Relaxed structures: P-4m2 HgCdTe2(100) [zincblende (110)] on Pbam PbZrO3(100)

3 cells of HgCdTe2(100) on 1 of PbZrO3(100), with [011] along [001]; the film is strained by +4.4% and +2.2% in the plane and −2.7% along its normal. The learned potential PET-MAD placed the film on the substrate, for up to three pairs of terminations. DFT then relaxed up to 6 Å on each side of the interface, with the rest of the substrate held and the rest of the film rigid, and the same atoms of each slab alone.

The interface (15 Cd, 15 Hg, 84 O, 28 Pb, 30 Te and 28 Zr atoms), relaxed in r2SCAN+rVV10:
200
Lattice="8.193 0 0 0 11.8044 0 0 0 57.6" pbc="T T F"
O 0.007 1.377 7.017
O 4.104 1.502 7.072
Zr 2.041 1.475 7.61
Zr 6.163 1.473 7.609
Pb 8.182 10.057 7.694
Pb 4.089 4.586 7.883
O 2.058 3.02 8.721
O 6.141 3.011 8.729
O 6.246 11.742 8.806
O 1.964 11.758 8.821
O 2.587 5.87 9.013
O 5.597 5.867 9.013
O 1.409 8.964 8.996
O 6.775 8.955 8.996
Pb 8.192 7.52 10.095
Pb 4.096 7.162 10.16
O 4.095 3.99 10.359
Zr 1.996 4.463 10.397
Zr 6.194 4.461 10.396
O 8.192 4.584 10.354
Zr 2.071 10.354 10.369
Zr 6.12 10.352 10.371
O 4.096 9.983 10.49
Pb 8.191 1.55 10.638
Pb 4.093 1.709 10.707
O 0 10.818 10.781
O 1.896 2.721 11.626
O 6.296 2.724 11.631
O 2.292 5.879 11.882
O 5.897 5.881 11.88
O 1.703 8.872 11.898
O 6.491 8.872 11.897
O 2.407 11.7 11.943
O 5.786 11.702 11.939
O 0 1.11 13.018
Pb 4.096 10.354 13.03
Pb 0 10.284 13.073
O 4.096 1.858 13.16
Zr 2.051 7.371 13.262
Zr 6.142 7.371 13.262
Zr 2.051 1.469 13.362
Zr 6.142 1.469 13.362
O 4.096 7.76 13.464
Pb 0 4.382 13.551
Pb 4.096 4.452 13.593
O 0 7.013 13.606
O 1.786 3.086 14.6
O 6.407 3.086 14.6
O 2.232 0 14.782
O 5.961 0 14.782
O 2.439 5.902 14.782
O 5.754 5.902 14.782
O 1.786 8.718 14.964
O 6.407 8.718 14.964
O 0 4.792 15.958
Pb 0 7.422 16.013
Pb 4.096 7.352 15.971
O 4.096 4.045 16.101
Zr 2.051 10.335 16.202
Zr 6.142 10.335 16.202
Zr 2.051 4.433 16.302
Zr 6.142 4.433 16.302
O 4.096 9.947 16.404
Pb 0 1.52 16.491
Pb 4.096 1.45 16.534
O 0 10.694 16.546
O 1.786 2.816 17.541
O 6.407 2.816 17.541
O 2.439 0 17.722
O 5.754 0 17.722
O 2.232 5.902 17.722
O 5.961 5.902 17.722
O 1.786 8.989 17.904
O 6.407 8.989 17.904
O 0 1.11 18.898
Pb 4.096 10.354 18.911
O 4.096 1.858 19.041
Pb 0 10.284 18.954
Zr 2.051 7.371 19.142
Zr 6.142 7.371 19.142
Zr 2.051 1.469 19.242
Zr 6.142 1.469 19.242
O 4.096 7.76 19.344
Pb 0 4.382 19.431
Pb 4.096 4.452 19.474
O 0 7.013 19.487
O 1.786 3.086 20.481
O 6.407 3.086 20.481
O 2.232 0 20.663
O 5.961 0 20.663
O 2.439 5.902 20.663
O 5.754 5.902 20.663
O 1.786 8.718 20.844
O 6.407 8.718 20.844
O 0 4.792 21.838
Pb 0 7.422 21.894
Pb 4.096 7.352 21.851
O 4.096 4.045 21.981
Zr 2.051 10.335 22.083
Zr 6.142 10.335 22.083
Zr 2.051 4.433 22.183
Zr 6.142 4.433 22.183
Pb 4.107 1.342 22.33
O 4.096 9.947 22.284
Pb 8.181 1.435 22.434
O 0 10.641 22.422
O 5.846 0.172 23.439
O 2.404 0.113 23.496
O 5.941 5.94 23.543
O 1.67 2.941 23.57
O 6.567 2.998 23.626
O 2.235 5.886 23.631
O 1.869 9.096 23.819
O 6.292 9.136 23.864
O 0.03 0.968 24.711
Pb 4.096 10.048 24.735
O 4.078 7.771 24.833
Pb 8.185 10.233 24.809
O 4.119 1.843 24.945
Zr 6.152 7.327 25.033
Zr 2.112 1.462 25.067
Zr 6.133 1.458 25.095
Zr 1.999 7.373 25.068
Pb 8.142 4.248 25.242
O 8.172 7.321 25.157
Pb 3.967 4.659 25.271
O 1.534 2.966 26.384
O 5.53 5.925 26.415
O 6.054 11.684 26.402
O 6.901 2.726 26.521
O 2.623 6.041 26.505
O 2.178 8.873 26.708
O 1.925 0.207 26.775
O 5.905 8.679 26.764
Pb 4.174 7.124 27.725
Zr 6.113 10.319 27.74
Pb 0.302 1.884 27.804
Zr 1.94 10.352 27.867
O 8.092 10.478 28.222
O 4.144 10.384 28.48
Te 4.274 1.837 29.995
Te 7.024 5.639 29.955
Cd 4.225 10.885 30.628
Te 1.811 9.37 30.748
Cd 6.704 2.955 30.764
Cd 1.23 6.637 30.867
Hg 3.135 2.657 32.401
Hg 5.846 6.574 32.36
Te 0.329 1.727 32.506
Te 5.766 9.515 32.52
Te 3.115 5.539 32.581
Hg 0.117 10.689 32.557
Te 4.396 1.676 34.756
Cd 7.067 2.725 34.752
Te 7.127 5.611 34.756
Cd 1.605 6.66 34.752
Te 1.665 9.546 34.756
Cd 4.336 10.595 34.752
Te 0.294 1.709 36.993
Hg 2.983 2.748 37
Te 3.025 5.644 36.993
Hg 5.714 6.683 37
Te 5.756 9.579 36.993
Hg 0.252 10.618 37
Te 4.396 1.676 39.24
Cd 7.067 2.725 39.237
Te 7.127 5.611 39.24
Cd 1.605 6.66 39.237
Te 1.665 9.546 39.24
Cd 4.336 10.595 39.237
Te 0.294 1.709 41.478
Hg 2.983 2.748 41.484
Te 3.025 5.644 41.478
Hg 5.714 6.683 41.484
Te 5.756 9.579 41.478
Hg 0.252 10.618 41.484
Te 4.396 1.676 43.725
Cd 7.067 2.725 43.721
Te 7.127 5.611 43.725
Cd 1.605 6.66 43.721
Te 1.665 9.546 43.725
Cd 4.336 10.595 43.721
Te 0.294 1.709 45.962
Hg 2.983 2.748 45.969
Te 3.025 5.644 45.962
Hg 5.714 6.683 45.969
Te 5.756 9.579 45.962
Hg 0.252 10.618 45.969
Te 4.44 1.678 48.206
Te 7.171 5.612 48.206
Te 1.709 9.547 48.206
Cd 7.105 2.728 48.253
Cd 1.643 6.663 48.253
Cd 4.374 10.598 48.253
Hg 2.616 3.05 49.849
Hg 5.347 6.985 49.849
Hg 8.078 10.919 49.849
Te 0.219 1.788 50.582
Te 2.95 5.723 50.582
Te 5.681 9.658 50.582

The strained slab of P-4m2 HgCdTe2(100) [zincblende (110)] alone (15 Cd, 15 Hg and 30 Te atoms), relaxed in r2SCAN+rVV10:
60
Lattice="8.193 0 0 0 11.8044 0 0 0 33.6" pbc="T T F"
Te 4.346 1.717 6.563
Te 7.082 5.651 6.562
Te 1.618 9.588 6.562
Cd 6.742 2.968 7.335
Cd 1.284 6.905 7.336
Cd 4.013 10.84 7.337
Hg 3.053 2.652 8.877
Hg 5.784 6.587 8.878
Hg 0.322 10.522 8.877
Te 0.356 1.623 8.996
Te 3.088 5.558 8.998
Te 5.817 9.492 8.997
Te 4.429 1.65 11.212
Cd 7.1 2.699 11.209
Te 7.16 5.585 11.212
Cd 1.638 6.634 11.209
Te 1.698 9.519 11.212
Cd 4.369 10.569 11.209
Te 0.327 1.683 13.45
Te 3.058 5.618 13.45
Te 5.789 9.552 13.45
Hg 3.017 2.722 13.457
Hg 5.748 6.657 13.457
Hg 0.286 10.592 13.457
Te 4.429 1.65 15.697
Cd 7.1 2.699 15.693
Te 7.16 5.585 15.697
Cd 1.638 6.634 15.693
Te 1.698 9.519 15.697
Cd 4.369 10.569 15.693
Te 0.327 1.683 17.934
Hg 3.017 2.722 17.941
Te 3.058 5.618 17.934
Hg 5.748 6.657 17.941
Te 5.789 9.552 17.934
Hg 0.286 10.592 17.941
Te 4.429 1.65 20.181
Cd 7.1 2.699 20.178
Te 7.16 5.585 20.181
Cd 1.638 6.634 20.178
Te 1.698 9.519 20.181
Cd 4.369 10.569 20.178
Te 0.327 1.683 22.419
Hg 3.017 2.722 22.425
Te 3.058 5.618 22.419
Hg 5.748 6.657 22.425
Te 5.789 9.552 22.419
Hg 0.286 10.592 22.425
Te 4.474 1.651 24.663
Cd 7.138 2.702 24.71
Te 7.205 5.586 24.663
Cd 1.677 6.637 24.71
Te 1.743 9.521 24.663
Cd 4.407 10.572 24.71
Hg 2.649 3.024 26.305
Hg 5.38 6.959 26.305
Hg 8.111 10.893 26.305
Te 0.252 1.762 27.038
Te 2.983 5.697 27.038
Te 5.714 9.632 27.038

The interface (15 Cd, 15 Hg, 84 O, 28 Pb, 30 Te and 28 Zr atoms), relaxed in r2SCAN+rVV10:
200
Lattice="8.193 0 0 0 11.8044 0 0 0 57.6" pbc="T T F"
O 0.012 1.425 6.949
O 4.096 1.377 7.013
Zr 2.069 1.296 7.564
Zr 6.126 1.264 7.552
Pb 8.155 4.048 7.707
Pb 4.178 4.566 7.768
Pb 8.129 7.485 8.413
O 6.296 2.93 8.531
O 1.898 2.95 8.576
O 5.843 5.673 8.729
O 2.515 5.718 8.75
O 2.061 11.709 8.84
O 6.102 11.785 8.927
O 6.601 8.797 9.033
O 1.728 8.575 9.258
O 0.02 4.567 9.927
Pb 3.655 7.378 9.9
O 4.118 3.993 10.147
Zr 6.157 10.19 10.313
Zr 1.995 10.26 10.334
Zr 2.071 4.438 10.373
Zr 6.132 4.52 10.4
O 4.073 9.98 10.487
Pb 8.167 1.464 10.648
Pb 4.146 1.39 10.69
O 8.188 10.736 10.759
O 6.383 2.796 11.594
O 1.809 2.853 11.645
O 2.296 5.982 11.687
O 2.432 0.032 11.803
O 5.747 0.02 11.819
O 5.976 5.851 11.86
O 1.865 9.049 12.095
O 6.354 9.026 12.061
O 0 1.11 12.986
Pb 0 10.284 13.042
Pb 4.096 10.354 12.999
O 4.096 1.858 13.129
Zr 2.051 7.371 13.23
Zr 6.142 7.371 13.23
Zr 2.051 1.469 13.33
Zr 6.142 1.469 13.33
O 4.096 7.76 13.432
Pb 0 4.382 13.519
Pb 4.096 4.452 13.562
O 0 7.013 13.575
O 1.786 3.086 14.569
O 6.407 3.086 14.569
O 2.232 0 14.751
O 5.961 0 14.751
O 2.439 5.902 14.751
O 5.754 5.902 14.751
O 1.786 8.718 14.932
O 6.407 8.718 14.932
O 0 4.792 15.927
Pb 4.096 7.352 15.939
Pb 0 7.422 15.982
O 4.096 4.045 16.069
Zr 2.051 10.335 16.171
Zr 6.142 10.335 16.171
Zr 2.051 4.433 16.271
Zr 6.142 4.433 16.271
O 4.096 9.947 16.372
Pb 0 1.52 16.46
Pb 4.096 1.45 16.502
O 0 10.694 16.515
O 1.786 2.816 17.509
O 6.407 2.816 17.509
O 2.439 0 17.691
O 5.754 0 17.691
O 2.232 5.902 17.691
O 5.961 5.902 17.691
O 1.786 8.989 17.873
O 6.407 8.989 17.873
O 0 1.11 18.867
Pb 0 10.284 18.922
Pb 4.096 10.354 18.88
O 4.096 1.858 19.009
Zr 2.051 7.371 19.111
Zr 6.142 7.371 19.111
Zr 2.051 1.469 19.211
Zr 6.142 1.469 19.211
O 4.096 7.76 19.313
Pb 0 4.382 19.4
Pb 4.096 4.452 19.442
O 0 7.013 19.455
O 1.786 3.086 20.449
O 6.407 3.086 20.449
O 2.232 0 20.631
O 5.961 0 20.631
O 2.439 5.902 20.631
O 5.754 5.902 20.631
O 1.786 8.718 20.813
O 6.407 8.718 20.813
O 0 4.792 21.807
Pb 4.096 7.352 21.82
O 4.096 4.045 21.95
Pb 0 7.422 21.863
Zr 2.051 10.335 22.051
Zr 6.142 10.335 22.051
Zr 2.051 4.433 22.151
Zr 6.142 4.433 22.151
Pb 4.101 1.401 22.328
O 4.096 9.947 22.253
Pb 8.168 1.517 22.36
O 0.003 10.594 22.432
O 1.661 2.867 23.423
O 2.468 0.078 23.467
O 5.734 0.088 23.467
O 6.54 2.907 23.469
O 2.201 6.003 23.49
O 5.973 5.98 23.501
O 1.926 9.047 23.84
O 6.303 9.072 23.857
O 8.187 1.017 24.678
Pb 4.111 10.34 24.693
Pb 8.192 10.276 24.81
O 4.072 1.962 24.94
Zr 6.12 7.309 24.928
Zr 2.018 1.463 25.041
Zr 2.084 7.316 24.982
Zr 6.119 1.538 25.105
O 0.009 7.263 25.295
O 4.139 7.878 25.323
Pb 8.117 4.148 25.426
O 1.706 2.991 26.334
O 2.208 11.648 26.323
O 6.603 2.915 26.392
O 6.015 11.669 26.365
O 2.6 5.966 26.509
Pb 3.723 3.954 26.582
O 5.923 6.205 26.668
O 1.841 8.688 26.869
O 6.529 8.823 27.119
Pb 7.96 7.095 27.579
Pb 4.131 7.318 27.57
Zr 2.099 10.376 27.757
Zr 6.136 10.563 27.895
O 4.114 10.256 28.268
O 0.151 10.815 28.458
Te 3.294 4.386 30.173
Te 5.938 0.608 30.431
Te 0.83 8.418 30.596
Cd 0.303 11.277 30.607
Cd 5.749 3.35 30.894
Cd 3.223 7.079 30.908
Te 2.022 0.495 32.595
Hg 2.18 3.34 32.583
Te 7.609 4.401 32.658
Hg 7.558 7.236 32.663
Te 4.915 8.371 32.694
Hg 4.699 11.251 32.67
Te 6.176 0.52 34.892
Cd 6.115 3.406 34.889
Te 3.445 4.455 34.892
Cd 3.384 7.341 34.889
Te 0.714 8.39 34.892
Cd 0.653 11.276 34.889
Te 2.074 0.487 37.13
Hg 2.032 3.383 37.136
Te 7.535 4.422 37.13
Hg 7.494 7.317 37.136
Te 4.805 8.357 37.13
Hg 4.763 11.252 37.136
Te 6.176 0.52 39.376
Cd 6.115 3.406 39.373
Te 3.445 4.455 39.376
Cd 3.384 7.341 39.373
Te 0.714 8.39 39.376
Cd 0.653 11.276 39.373
Te 2.074 0.487 41.614
Hg 2.032 3.383 41.621
Te 7.535 4.422 41.614
Hg 7.494 7.317 41.621
Te 4.805 8.357 41.614
Hg 4.763 11.252 41.621
Te 6.176 0.52 43.861
Cd 6.115 3.406 43.857
Te 3.445 4.455 43.861
Cd 3.384 7.341 43.857
Te 0.714 8.39 43.861
Cd 0.653 11.276 43.857
Te 2.074 0.487 46.098
Hg 2.032 3.383 46.105
Te 7.535 4.422 46.098
Hg 7.494 7.317 46.105
Te 4.805 8.357 46.098
Hg 4.763 11.252 46.105
Te 6.22 0.519 48.342
Te 3.489 4.454 48.342
Te 0.758 8.388 48.342
Cd 6.154 3.402 48.389
Cd 3.423 7.337 48.389
Cd 0.692 11.272 48.389
Hg 1.664 3.081 49.985
Hg 7.126 7.016 49.985
Hg 4.395 10.951 49.985
Te 1.998 0.408 50.718
Te 7.461 4.343 50.718
Te 4.729 8.278 50.718

The interface (15 Cd, 15 Hg, 84 O, 28 Pb, 30 Te and 28 Zr atoms), relaxed in r2SCAN+rVV10:
200
Lattice="8.193 0 0 0 11.8044 0 0 0 57.6" pbc="T T F"
O 0.007 1.377 7.031
O 4.104 1.502 7.086
Zr 2.041 1.475 7.624
Zr 6.163 1.473 7.624
Pb 8.182 10.057 7.708
Pb 4.089 4.586 7.898
O 2.058 3.02 8.735
O 6.141 3.011 8.744
O 6.246 11.742 8.82
O 1.964 11.758 8.836
O 2.587 5.87 9.027
O 5.597 5.867 9.027
O 1.409 8.964 9.01
O 6.775 8.955 9.011
Pb 8.192 7.52 10.11
Pb 4.096 7.162 10.174
O 4.095 3.99 10.373
Zr 1.996 4.463 10.412
Zr 6.194 4.461 10.411
O 8.192 4.584 10.368
Zr 2.071 10.354 10.384
Zr 6.12 10.352 10.385
O 4.096 9.983 10.504
Pb 8.191 1.55 10.652
Pb 4.093 1.709 10.722
O 0 10.818 10.796
O 1.896 2.721 11.641
O 6.296 2.724 11.645
O 2.292 5.879 11.896
O 5.897 5.881 11.895
O 1.703 8.872 11.912
O 6.491 8.872 11.911
O 2.407 11.7 11.957
O 5.786 11.702 11.953
O 0 1.11 13.032
Pb 4.096 10.354 13.045
Pb 0 10.284 13.088
O 4.096 1.858 13.175
Zr 2.051 7.371 13.276
Zr 6.142 7.371 13.276
Zr 2.051 1.469 13.376
Zr 6.142 1.469 13.376
O 4.096 7.76 13.478
Pb 0 4.382 13.565
Pb 4.096 4.452 13.608
O 0 7.013 13.621
O 1.786 3.086 14.615
O 6.407 3.086 14.615
O 2.232 0 14.796
O 5.961 0 14.796
O 2.439 5.902 14.796
O 5.754 5.902 14.796
O 1.786 8.718 14.978
O 6.407 8.718 14.978
O 0 4.792 15.972
Pb 0 7.422 16.028
Pb 4.096 7.352 15.985
O 4.096 4.045 16.115
Zr 2.051 10.335 16.217
Zr 6.142 10.335 16.217
Zr 2.051 4.433 16.317
Zr 6.142 4.433 16.317
O 4.096 9.947 16.418
Pb 0 1.52 16.505
Pb 4.096 1.45 16.548
O 0 10.694 16.561
O 1.786 2.816 17.555
O 6.407 2.816 17.555
O 2.439 0 17.737
O 5.754 0 17.737
O 2.232 5.902 17.737
O 5.961 5.902 17.737
O 1.786 8.989 17.918
O 6.407 8.989 17.918
O 0 1.11 18.913
Pb 4.096 10.354 18.925
Pb 0 10.284 18.968
O 4.096 1.858 19.055
Zr 2.051 7.371 19.157
Zr 6.142 7.371 19.157
Zr 2.051 1.469 19.257
Zr 6.142 1.469 19.257
Pb 0 4.382 19.446
O 4.096 7.76 19.358
Pb 4.096 4.452 19.488
O 0 7.013 19.501
O 1.786 3.086 20.495
O 6.407 3.086 20.495
O 2.232 0 20.677
O 5.961 0 20.677
O 2.439 5.902 20.677
O 5.754 5.902 20.677
O 1.786 8.718 20.859
O 6.407 8.718 20.859
O 0 4.792 21.853
Pb 0 7.422 21.908
Pb 4.096 7.352 21.866
O 4.096 4.045 21.995
Zr 2.051 10.335 22.097
Zr 6.142 10.335 22.097
Zr 2.051 4.433 22.197
Zr 6.142 4.433 22.197
Pb 4.094 1.334 22.343
O 4.096 9.947 22.299
O 0.002 10.62 22.45
Pb 0.007 1.457 22.457
O 2.371 0.146 23.473
O 5.804 0.119 23.505
O 1.654 2.986 23.642
O 6.521 2.958 23.604
O 5.851 5.927 23.575
O 2.328 5.954 23.554
O 6.263 9.072 23.827
O 1.937 9.114 23.882
O 8.182 0.967 24.711
Pb 4.088 10.079 24.758
Pb 0.007 10.251 24.834
O 4.085 1.81 25.002
Zr 2.071 1.444 25.114
Zr 6.098 1.467 25.096
O 0.004 7.204 25.065
Zr 1.999 7.323 25.068
Zr 6.2 7.338 25.05
Pb 4.145 4.641 25.231
O 4.092 7.811 25.162
Pb 0.045 4.236 25.362
O 2.588 5.878 26.415
O 5.602 5.939 26.441
O 6.72 2.879 26.466
O 2 11.688 26.476
O 1.361 2.727 26.553
O 6.315 0.117 26.701
O 6.202 8.794 26.678
O 2.027 8.691 26.808
Pb 4.065 7.175 27.569
Pb 8.022 1.744 27.819
Zr 2.05 10.31 27.825
Zr 6.203 10.295 27.818
O 4.124 10.278 28.292
O 0.053 10.454 28.437
Te 3.446 0.938 29.941
Te 0.563 4.917 29.883
Te 6.11 8.777 30.47
Hg 2.865 3.552 30.648
Hg 0.363 7.521 30.781
Hg 5.782 11.524 30.978
Cd 2.076 0.088 32.269
Cd 7.5 4.055 32.274
Te 4.745 4.903 32.364
Te 2.073 8.982 32.441
Te 7.615 1.158 32.496
Cd 4.582 7.714 32.563
Te 3.391 1.039 34.649
Te 0.66 4.973 34.649
Te 6.122 8.908 34.649
Hg 6.08 -0.001 34.656
Hg 3.349 3.934 34.656
Hg 0.618 7.869 34.656
Cd 1.97 0.023 36.892
Te 7.493 1.072 36.896
Cd 7.433 3.957 36.892
Te 4.762 5.006 36.896
Cd 4.702 7.892 36.892
Te 2.031 8.941 36.896
Hg 6.08 -0.001 39.14
Te 3.391 1.039 39.133
Hg 3.349 3.934 39.14
Te 0.66 4.973 39.133
Hg 0.618 7.869 39.14
Te 6.122 8.908 39.133
Cd 1.97 0.023 41.377
Te 7.493 1.072 41.38
Cd 7.433 3.957 41.377
Te 4.762 5.006 41.38
Cd 4.702 7.892 41.377
Te 2.031 8.941 41.38
Hg 6.08 -0.001 43.624
Te 3.391 1.039 43.618
Hg 3.349 3.934 43.624
Te 0.66 4.973 43.618
Hg 0.618 7.869 43.624
Te 6.122 8.908 43.618
Cd 1.97 0.023 45.861
Te 7.493 1.072 45.865
Cd 7.433 3.957 45.861
Te 4.762 5.006 45.865
Cd 4.702 7.892 45.861
Te 2.031 8.941 45.865
Te 3.416 1.092 48.08
Te 0.685 5.027 48.08
Te 6.147 8.961 48.08
Hg 6.115 0.066 48.205
Hg 3.384 4.001 48.205
Hg 0.653 7.936 48.205
Cd 7.073 3.688 49.746
Cd 4.342 7.623 49.746
Cd 1.611 11.558 49.746
Te 7.405 1.005 50.521
Te 4.674 4.94 50.521
Te 1.943 8.874 50.521

The strained slab of P-4m2 HgCdTe2(100) [zincblende (110)] alone (15 Cd, 15 Hg and 30 Te atoms), relaxed in r2SCAN+rVV10:
60
Lattice="8.193 0 0 0 11.8044 0 0 0 33.6" pbc="T T F"
Te 3.288 0.89 6.564
Te 0.557 4.824 6.564
Te 6.019 8.759 6.563
Hg 2.929 3.551 7.327
Hg 0.199 7.486 7.327
Hg 5.661 11.42 7.327
Cd 7.432 3.871 8.87
Cd 4.702 7.806 8.87
Cd 1.97 11.741 8.87
Te 7.494 0.985 8.959
Te 4.763 4.92 8.958
Te 2.032 8.855 8.959
Te 3.341 0.95 11.175
Hg 3.3 3.845 11.182
Te 0.61 4.885 11.175
Hg 0.569 7.78 11.182
Te 6.072 8.819 11.175
Hg 6.031 11.715 11.182
Te 7.444 0.983 13.422
Cd 7.383 3.869 13.419
Te 4.713 4.918 13.422
Cd 4.652 7.803 13.419
Te 1.982 8.852 13.422
Cd 1.921 11.738 13.419
Te 3.341 0.95 15.66
Hg 3.3 3.845 15.666
Te 0.61 4.885 15.66
Hg 0.569 7.78 15.666
Te 6.072 8.819 15.66
Hg 6.031 11.715 15.666
Te 7.444 0.983 17.907
Cd 7.383 3.869 17.903
Te 4.713 4.918 17.907
Cd 4.652 7.803 17.903
Te 1.982 8.852 17.907
Cd 1.921 11.738 17.903
Te 3.341 0.95 20.144
Te 0.61 4.885 20.144
Te 6.072 8.819 20.144
Hg 3.3 3.845 20.151
Hg 0.569 7.78 20.151
Hg 6.031 11.715 20.151
Te 7.444 0.983 22.391
Cd 7.383 3.869 22.388
Te 4.713 4.918 22.391
Cd 4.652 7.803 22.388
Te 1.982 8.852 22.391
Cd 1.921 11.738 22.388
Te 3.366 1.003 24.606
Te 0.635 4.938 24.606
Te 6.097 8.873 24.606
Hg 3.335 3.912 24.732
Hg 0.604 7.847 24.732
Hg 6.066 11.782 24.732
Cd 7.023 3.599 26.272
Cd 4.292 7.534 26.272
Cd 1.561 11.469 26.272
Te 7.355 0.916 27.048
Te 4.624 4.851 27.048
Te 1.893 8.786 27.048
